Relaxed structures from a DFT study of interstitial H in amorphous InGaZnO4 of low density (4.75 g/cm³)

They can include metastable forms and reference structures, such as a clean host or a free molecule. Learned potentials proposed many of the starting structures, and made any amorphous part.

A periodic cell (24 Ga, 1 H, 24 In, 96 O and 24 Zn atoms, charge -1), relaxed in r2SCAN:
169
Lattice="13.9776 0 0 0 13.9776 0 0 0 13.9776" pbc="T T T"
Zn 3.954 0.272 0.035
O 10.056 2.613 0.007
O 2.177 1.177 0.088
O 13.068 10.106 0.067
Zn 8.599 12.633 0.076
O 13.224 0.343 0.349
O 12.797 3.036 0.334
In 0.487 4.473 0.279
O 10.553 12.645 0.351
O 2.268 5.785 0.521
O 10.732 5.227 0.773
Ga 10.585 7.828 0.813
O 10.175 9.65 0.756
O 8.754 7.364 0.923
Ga 8.916 5.527 1
In 11.654 11.035 1.195
O 7.606 11.492 1.241
In 5.213 7.492 1.341
O 6.24 9.233 1.422
In 8.305 9.444 1.518
Ga 12.999 1.648 1.638
Zn 10.964 3.507 1.56
O 3.32 8.338 1.647
Ga 1.963 7.081 1.756
O 0.217 7.665 1.803
O 4.185 11.422 1.844
O 4.139 0.838 1.963
Zn 2.048 1.392 2.033
O 5.76 3.673 1.99
Ga 5.966 11.042 1.99
In 1.082 12.415 1.965
O 1.293 10.3 2.213
O 0.162 4.734 2.293
O 12.983 12.401 2.282
O 2.81 3.2 2.362
Ga 3.068 10.025 2.444
O 11.28 7.357 2.465
Ga 4.526 2.518 2.711
O 8.602 4.866 2.711
O 11.694 2.28 2.823
Zn 3.455 13.148 2.841
O 0.344 1.643 2.856
In 12.978 6.306 3.098
O 5.475 6.439 3.111
O 12.009 10.047 3.124
Ga 1.708 4.291 3.308
Zn 6.73 4.763 3.266
Zn 0.004 9.322 3.336
O 2.264 6.176 3.362
O 8.92 9.548 3.512
O 6.187 10.885 3.849
Ga 12.617 11.655 3.919
Ga 3.943 6.08 4.146
In 10.812 8.613 4.107
O 3.445 9.893 4.217
In 9.893 5.062 4.345
O 5.12 2.242 4.403
O 11.986 4.957 4.409
In 13.088 2.556 4.526
O 13.267 7.819 4.577
O 4.133 13.103 4.621
Ga 7.657 10.178 4.673
O 11.182 12.463 4.67
O 0.819 3.736 4.809
O 0.058 10.928 4.759
O 3.501 4.468 4.888
O 9.843 6.978 5.045
Zn 5.201 0.539 5.201
O 6.585 5.162 5.193
Zn 6.247 7.113 5.189
In 4.614 11.224 5.288
Zn 5.104 3.698 5.647
O 4.363 7.127 5.559
Zn 3.243 8.604 5.609
O 9.121 3.711 5.689
O 7.2 8.683 5.72
O 8.246 11.634 5.655
Zn 11.731 13.884 5.675
O 13.283 0.885 5.837
Zn 10.13 11.396 5.837
Zn 1.974 4.502 6.096
O 10.418 9.478 6.061
O 6.79 0.541 6.212
O 11.927 3.08 6.35
Zn 12.31 4.952 6.412
Zn 0.369 10.511 6.51
In 13.883 7.555 6.586
In 8.942 7.987 6.615
O 1.61 8.727 6.583
Ga 7.335 12.83 6.704
Zn 10.032 2.485 6.82
In 7.602 4.401 6.943
O 0.26 5.531 6.938
O 5.78 11.886 6.949
O 3.982 9.895 7.004
O 10.645 0.639 7.162
O 5.782 3.497 7.445
O 13.111 9.211 7.548
O 8.402 6.172 7.62
O 10.632 11.77 7.675
In 12.601 1.629 7.804
O 2.577 4.384 7.898
O 11.617 5.764 8.043
O 1.365 11.132 8.023
O 4.516 1.268 8.138
Ga 2.509 9.591 8.131
In 6.652 1.386 8.182
In 11.195 9.795 8.177
O 8.39 2.775 8.276
Zn 3.876 3.064 8.306
Zn 4.819 11.175 8.311
O 8.096 13.46 8.255
Ga 9.913 13.322 8.355
Ga 0.864 4.545 8.509
O 9.904 8.167 8.528
O 0.166 2.826 8.676
Ga 9.943 6.296 8.657
O 13.442 0.094 9.016
O 11.161 2.751 9.115
O 1.556 8.661 9.418
Zn 0.025 9.881 9.441
O 3.553 10.758 9.565
Ga 2.125 11.958 9.563
O 2.676 13.669 9.596
In 1.125 1.188 9.703
Ga 9.455 3.233 9.742
In 12.068 4.506 9.803
O 12.246 10.553 9.808
O 0.009 5.37 9.892
Ga 4.17 0.815 9.983
O 9.851 5.052 10.003
O 10.559 13.438 10.041
O 6.064 0.69 10.143
O 2.958 2.352 10.068
In 12.521 12.6 10.194
O 0.701 11.539 10.617
Zn 2.005 8.106 11.151
O 8.953 2.405 11.29
Zn 9.658 0.476 11.405
Zn 0.915 5.502 11.558
O 2.679 6.418 11.621
O 0.92 1.097 11.731
O 11.799 4.142 11.866
O 4.202 0.851 12.042
In 6.39 0.551 12.192
O 11.404 0.969 12.231
In 2.721 2.404 12.233
O 12.773 12.491 12.254
O 0.962 9.006 12.435
O 1.34 3.884 12.52
O 8.281 13.688 12.529
In 0.322 11.011 12.631
Ga 11.596 2.648 12.886
O 4.119 3.897 12.867
Ga 8.529 2.951 13.045
Zn 11.728 5.655 13.045
Ga 3.447 5.612 13.077
O 13.718 6.07 13.093
Ga 0.815 0.154 13.25
O 6.829 2.281 13.267
O 11.535 7.547 13.29
H 5.297 12.316 13.33
Ga 11.801 13.562 13.359
O 7.939 4.643 13.688
In 13.551 8.106 13.72
O 1.351 12.442 13.747
O 5.554 13.158 13.721
O 5.12 6.163 13.797
In 5.884 4.079 13.931

A periodic cell (24 Ga, 1 H, 24 In, 96 O and 24 Zn atoms, charge -1), relaxed in HSE06:
169
Lattice="13.9776 0 0 0 13.9776 0 0 0 13.9776" pbc="T T T"
Zn 3.958 0.26 0.036
O 10.045 2.614 0.026
O 13.052 10.094 0.036
O 2.185 1.164 0.08
Zn 8.619 12.617 0.078
O 13.226 0.351 0.348
O 12.79 3.046 0.325
In 0.469 4.507 0.273
O 10.575 12.618 0.348
O 2.259 5.801 0.497
O 10.728 5.227 0.768
Ga 10.586 7.82 0.808
O 10.171 9.639 0.769
O 8.761 7.355 0.927
Ga 8.92 5.521 1.011
In 11.666 11.007 1.194
O 7.589 11.471 1.22
In 5.195 7.487 1.324
O 6.235 9.214 1.404
In 8.291 9.436 1.484
Ga 13.009 1.665 1.626
Zn 10.961 3.503 1.571
Ga 1.952 7.083 1.743
O 3.32 8.334 1.674
O 0.206 7.64 1.752
O 4.183 11.402 1.848
O 4.143 0.833 1.967
Zn 2.067 1.402 2.019
O 5.769 3.659 1.968
Ga 5.959 11.018 1.984
In 1.083 12.394 1.97
O 1.293 10.287 2.245
O 0.16 4.752 2.285
O 12.989 12.365 2.272
O 2.825 3.202 2.372
O 11.289 7.38 2.464
Ga 3.067 10.021 2.469
Ga 4.538 2.514 2.704
O 8.631 4.849 2.725
O 0.359 1.637 2.835
O 11.729 2.288 2.835
Zn 3.466 13.136 2.859
In 12.977 6.325 3.102
O 5.475 6.419 3.073
O 11.99 10.044 3.142
Zn 6.741 4.759 3.242
Ga 1.708 4.298 3.291
O 2.277 6.167 3.334
Zn 0.005 9.339 3.388
O 8.87 9.566 3.48
O 6.165 10.88 3.844
Ga 12.594 11.663 3.918
Ga 3.951 6.081 4.115
In 10.722 8.638 4.058
O 3.436 9.927 4.246
O 5.136 2.253 4.394
O 11.94 5.044 4.425
In 9.863 5.087 4.394
In 13.152 2.487 4.521
O 13.395 7.792 4.564
O 11.147 12.468 4.635
O 4.142 13.108 4.643
Ga 7.634 10.189 4.669
O 0.826 3.734 4.791
O 0.022 10.953 4.783
O 3.508 4.487 4.881
O 9.752 7.022 5.003
Zn 5.205 0.56 5.207
O 6.626 5.161 5.178
Zn 6.263 7.105 5.197
In 4.62 11.239 5.305
O 4.376 7.135 5.516
Zn 5.117 3.723 5.628
Zn 3.274 8.617 5.627
O 8.23 11.652 5.632
Zn 11.629 13.909 5.649
O 7.2 8.698 5.723
O 13.266 0.802 5.791
O 9.191 3.779 5.821
Zn 10.112 11.397 5.821
O 10.41 9.478 6.033
Zn 1.985 4.499 6.086
O 6.771 0.539 6.253
O 12.042 3.059 6.33
Zn 12.327 4.951 6.397
Zn 0.391 10.521 6.521
In 13.935 7.565 6.573
In 8.934 8.009 6.618
O 1.639 8.741 6.601
Ga 7.335 12.83 6.713
O 0.254 5.544 6.944
Zn 10.146 2.596 6.98
In 7.585 4.419 6.978
O 4.006 9.887 7.03
O 5.795 11.869 6.959
O 10.674 0.657 7.192
O 5.748 3.563 7.439
O 13.12 9.196 7.531
O 8.37 6.209 7.632
In 12.673 1.567 7.749
O 10.617 11.763 7.658
O 2.551 4.371 7.897
O 11.567 5.738 8.034
O 1.392 11.135 8.038
Ga 2.53 9.595 8.15
In 11.212 9.801 8.148
O 4.543 1.307 8.184
In 6.656 1.373 8.217
O 8.117 13.458 8.25
Zn 3.903 3.111 8.348
Zn 4.867 11.132 8.338
O 8.29 2.812 8.354
Ga 9.93 13.319 8.356
Ga 0.836 4.508 8.49
O 9.914 8.188 8.508
O 0.19 2.766 8.641
Ga 9.915 6.316 8.658
O 13.453 0.081 9.033
O 11.063 2.808 9.002
O 1.576 8.665 9.425
Zn 0.043 9.889 9.43
O 3.576 10.757 9.587
Ga 2.149 11.951 9.586
O 2.687 13.665 9.608
In 1.139 1.172 9.721
Ga 9.393 3.274 9.775
In 12.008 4.509 9.783
O 12.259 10.567 9.769
O 13.947 5.287 9.884
Ga 4.175 0.82 10.004
O 9.811 5.088 10.018
O 10.568 13.429 10.043
O 2.954 2.349 10.089
O 6.065 0.637 10.161
In 12.52 12.593 10.199
O 0.722 11.523 10.629
Zn 2.024 8.115 11.163
O 8.971 2.414 11.32
Zn 9.657 0.463 11.413
Zn 0.904 5.463 11.538
O 2.66 6.402 11.605
O 0.928 1.088 11.738
O 11.757 4.122 11.84
O 4.211 0.87 12.05
In 6.392 0.54 12.199
In 2.721 2.403 12.242
O 12.785 12.493 12.246
O 11.388 0.962 12.261
O 0.967 9.005 12.446
O 8.275 13.681 12.537
O 1.351 3.879 12.55
In 0.326 11.005 12.633
Ga 11.575 2.647 12.893
O 4.123 3.899 12.857
Zn 11.708 5.648 13.026
Ga 8.52 2.948 13.067
Ga 3.436 5.606 13.059
O 13.696 6.06 13.058
Ga 0.819 0.147 13.257
O 6.821 2.281 13.255
O 11.532 7.545 13.285
H 5.276 12.302 13.278
Ga 11.816 13.549 13.365
O 7.928 4.636 13.71
In 13.544 8.097 13.699
O 5.539 13.13 13.685
O 5.106 6.165 13.784
O 1.335 12.431 13.752
In 5.875 4.079 13.919

A periodic cell (24 Ga, 24 In, 96 O and 24 Zn atoms), relaxed in r2SCAN:
168
Lattice="13.9776 0 0 0 13.9776 0 0 0 13.9776" pbc="T T T"
O 2.266 1.012 0.079
In 5.881 4.008 0.067
O 13.194 10.33 0.219
O 13.304 0.231 0.29
O 12.852 2.981 0.307
In 0.509 4.504 0.287
O 10.578 12.683 0.271
O 2.263 5.892 0.507
O 10.727 5.24 0.777
O 10.037 9.674 0.772
Ga 10.479 7.858 0.859
O 6.11 9.493 0.891
Ga 5.781 11.457 0.881
Ga 8.9 5.528 1.012
O 8.669 7.375 0.984
O 7.624 11.635 1.088
In 11.465 11.049 1.239
In 5.29 7.631 1.251
In 0.526 11.724 1.321
Zn 11.022 3.497 1.542
In 8.112 9.599 1.518
Ga 13.069 1.577 1.585
Ga 2.028 7.184 1.766
O 0.256 7.736 1.81
O 3.415 8.433 1.779
O 4.185 11.584 1.901
Zn 2.122 1.472 1.964
O 4.073 0.779 2.066
O 5.785 3.565 2.117
O 2.871 3.248 2.318
O 0.187 4.76 2.296
O 1.425 10.258 2.33
O 12.866 12.431 2.3
O 11.28 7.403 2.47
Ga 3.245 10.123 2.623
O 8.626 4.854 2.718
O 0.432 1.496 2.785
O 11.802 2.259 2.785
Ga 4.511 2.469 2.881
O 5.564 6.5 3.001
In 12.995 6.343 3.1
O 11.962 10.055 3.113
Zn 4.245 13.172 3.104
Ga 1.777 4.351 3.281
Zn 6.757 4.804 3.257
O 2.315 6.226 3.329
Zn 0.081 9.296 3.484
O 8.781 9.608 3.482
Ga 4.03 6.13 4.039
In 10.655 8.676 4.04
O 5.962 10.67 3.976
Ga 12.569 11.639 3.95
In 9.912 5.102 4.339
O 11.996 5.012 4.398
O 3.209 10.083 4.426
In 13.183 2.504 4.484
O 4.892 2.126 4.615
O 13.439 7.774 4.587
Ga 7.511 10.19 4.705
O 0.021 10.906 4.744
O 11.143 12.484 4.656
O 0.895 3.703 4.755
O 3.558 4.53 4.806
O 4.115 13.117 4.942
O 9.783 7.025 5.004
O 6.59 5.169 5.195
Zn 6.309 7.125 5.241
O 4.421 7.156 5.468
In 4.65 11.191 5.488
Zn 5.132 3.727 5.639
Zn 3.311 8.606 5.631
O 9.149 3.748 5.681
O 8.178 11.646 5.673
Zn 11.745 13.892 5.657
O 13.322 0.859 5.804
O 7.23 8.676 5.807
Zn 10.054 11.438 5.826
Zn 4.843 0.647 5.906
Zn 2.045 4.505 6.044
O 10.418 9.522 6.019
O 6.768 0.567 6.263
O 11.986 3.08 6.292
Zn 12.367 4.947 6.381
Zn 0.53 10.473 6.444
In 13.945 7.524 6.615
In 8.975 8.014 6.642
O 1.681 8.681 6.628
Ga 7.304 12.859 6.737
Zn 10.077 2.513 6.765
O 0.327 5.498 6.911
In 7.64 4.428 6.95
O 10.678 0.683 7.132
O 4.119 9.745 7.148
O 5.784 11.92 7.158
O 5.826 3.513 7.466
O 13.165 9.225 7.496
O 8.477 6.177 7.628
O 10.705 11.823 7.632
In 12.646 1.663 7.766
O 2.65 4.378 7.848
O 4.536 1.22 7.929
O 1.509 11.094 7.947
O 11.711 5.792 8.017
In 11.242 9.827 8.099
In 6.769 1.416 8.198
Ga 2.587 9.513 8.184
O 8.465 2.823 8.277
Zn 3.963 3.071 8.265
Ga 9.94 13.362 8.308
O 8.135 13.485 8.27
Ga 0.942 4.532 8.477
O 9.99 8.189 8.509
Zn 4.915 11.046 8.479
O 0.261 2.809 8.622
Ga 10.033 6.319 8.634
O 13.491 0.122 8.951
O 11.245 2.79 9.117
Zn 0.04 9.874 9.312
O 1.544 8.644 9.441
Ga 2.199 11.945 9.485
O 2.73 13.663 9.497
In 1.191 1.185 9.642
Ga 9.535 3.286 9.735
O 3.559 10.696 9.664
In 12.139 4.547 9.811
O 12.276 10.551 9.768
Ga 4.214 0.781 9.876
O 0.103 5.339 9.887
O 3.078 2.326 10.018
O 9.95 5.099 9.999
In 12.516 12.621 10.04
O 10.593 13.499 9.989
O 6.06 0.774 10.107
O 0.689 11.617 10.447
Zn 1.962 8.054 11.163
Zn 9.678 0.549 11.328
O 9.013 2.467 11.285
Zn 0.951 5.454 11.585
O 1.029 1.096 11.682
O 2.697 6.412 11.656
O 11.85 4.196 11.884
O 4.219 0.752 12.031
O 12.704 12.452 12.118
In 6.331 0.463 12.221
O 11.439 1.004 12.195
In 2.821 2.374 12.22
In 0.182 10.963 12.33
O 0.808 8.992 12.37
O 8.273 13.725 12.401
O 1.409 3.848 12.569
Ga 11.604 2.684 12.866
O 4.143 3.879 12.928
Ga 8.519 2.93 13.05
Ga 3.486 5.612 13.116
Zn 11.737 5.71 13.081
O 13.721 6.093 13.099
Ga 0.878 0.131 13.175
O 6.828 2.23 13.27
Ga 11.835 13.565 13.262
O 11.545 7.632 13.39
O 1.357 12.336 13.524
O 7.916 4.602 13.739
O 5.458 12.874 13.703
In 13.541 8.134 13.797
O 5.141 6.136 13.861
Zn 8.66 12.699 13.909
Zn 3.943 0.003 13.976
O 10.076 2.623 13.973
